Relaxed structures: Fm-3m Al(110) on F-43m InP(110)

9 cells of Al(110) on 4 of InP(110), with [1-1-4] along [1-10]; the film is strained by −1.4% and −1.4% in the plane and +1.5% along its normal. The learned potential PET-MAD placed the film on the substrate, for up to three pairs of terminations. DFT then relaxed up to 6 Å on each side of the interface, with the rest of the substrate held and the rest of the film rigid, and the same atoms of each slab alone.

The strained slab of Fm-3m Al(110) alone (Al81), relaxed in r2SCAN+rVV10:
81
Lattice="8.3241 0 0 0 11.772 0 0 0 25.6" pbc="T T F"
Al 6.401 1.102 7.113
Al 2.701 2.41 7.113
Al 7.326 3.718 7.113
Al 3.626 5.026 7.113
Al 8.251 6.334 7.113
Al 4.551 7.642 7.113
Al 0.851 8.95 7.113
Al 5.476 10.258 7.113
Al 1.776 11.566 7.113
Al 4.088 0.449 8.502
Al 0.389 1.757 8.502
Al 5.013 3.065 8.502
Al 1.314 4.373 8.502
Al 5.938 5.681 8.502
Al 2.239 6.989 8.502
Al 6.863 8.297 8.503
Al 3.164 9.605 8.502
Al 7.788 10.913 8.503
Al 6.4 1.104 9.951
Al 2.701 2.412 9.951
Al 7.325 3.72 9.951
Al 3.626 5.027 9.951
Al 8.25 6.335 9.951
Al 4.551 7.644 9.951
Al 0.851 8.951 9.951
Al 5.476 10.26 9.951
Al 1.776 11.568 9.951
Al 4.089 0.452 11.365
Al 0.389 1.76 11.366
Al 5.014 3.068 11.365
Al 1.314 4.376 11.366
Al 5.939 5.684 11.366
Al 2.239 6.992 11.366
Al 6.863 8.3 11.366
Al 3.164 9.608 11.365
Al 7.788 10.916 11.366
Al 6.402 1.108 12.794
Al 2.702 2.416 12.794
Al 7.327 3.724 12.794
Al 3.627 5.032 12.794
Al 8.252 6.34 12.794
Al 4.552 7.648 12.794
Al 0.853 8.956 12.794
Al 5.477 10.264 12.794
Al 1.777 11.572 12.794
Al 4.089 0.453 14.247
Al 0.389 1.761 14.247
Al 5.014 3.069 14.247
Al 1.314 4.377 14.247
Al 5.939 5.685 14.247
Al 2.239 6.993 14.247
Al 6.863 8.301 14.247
Al 3.164 9.609 14.247
Al 7.788 10.917 14.247
Al 6.403 1.105 15.641
Al 2.704 2.413 15.641
Al 7.328 3.721 15.641
Al 3.628 5.029 15.641
Al 8.253 6.337 15.641
Al 4.553 7.645 15.641
Al 0.854 8.953 15.641
Al 5.478 10.261 15.641
Al 1.779 11.569 15.641
Al 4.089 0.446 17.117
Al 0.39 1.754 17.117
Al 5.014 3.062 17.117
Al 1.315 4.37 17.117
Al 5.939 5.678 17.117
Al 2.24 6.986 17.117
Al 6.864 8.294 17.117
Al 3.164 9.602 17.117
Al 7.789 10.91 17.117
Al 6.401 1.099 18.471
Al 2.701 2.406 18.471
Al 7.326 3.715 18.471
Al 3.626 5.022 18.471
Al 8.251 6.33 18.471
Al 4.551 7.638 18.471
Al 0.851 8.947 18.471
Al 5.476 10.255 18.471
Al 1.776 11.562 18.471
